Relaxed crystal structures

Sc3Ge4 (Cmcm), relaxed in r2SCAN+rVV10:
{"group": "Cmcm", "cell": {"a": 3.825, "b": 10.102, "c": 13.609}, "sites": [["Sc", "4c", 0, 0.0557, 0.25], ["Sc", "8f", 0, 0.3349, 0.0973], ["Ge", "4a", 0, 0, 0], ["Ge", "4c", 0, 0.7879, 0.25], ["Ge", "8f", 0, 0.3749, 0.6086]]}

Sc11Ge10 (I4/mmm), relaxed in r2SCAN+rVV10:
{"group": "I4/mmm", "cell": {"a": 10.249, "c": 15.246}, "sites": [["Sc", "4e", 0, 0, 0.3368], ["Sc", "8h", 0.1762, 0.1762, 0], ["Sc", "16n", 0, 0.2521, 0.1893], ["Sc", "16n", 0, 0.3283, 0.3983], ["Ge", "4d", 0, 0.5, 0.25], ["Ge", "4e", 0, 0, 0.1152], ["Ge", "8h", 0.3752, 0.3752, 0], ["Ge", "8i", 0.3566, 0, 0], ["Ge", "16m", 0.2068, 0.2068, 0.3215]]}
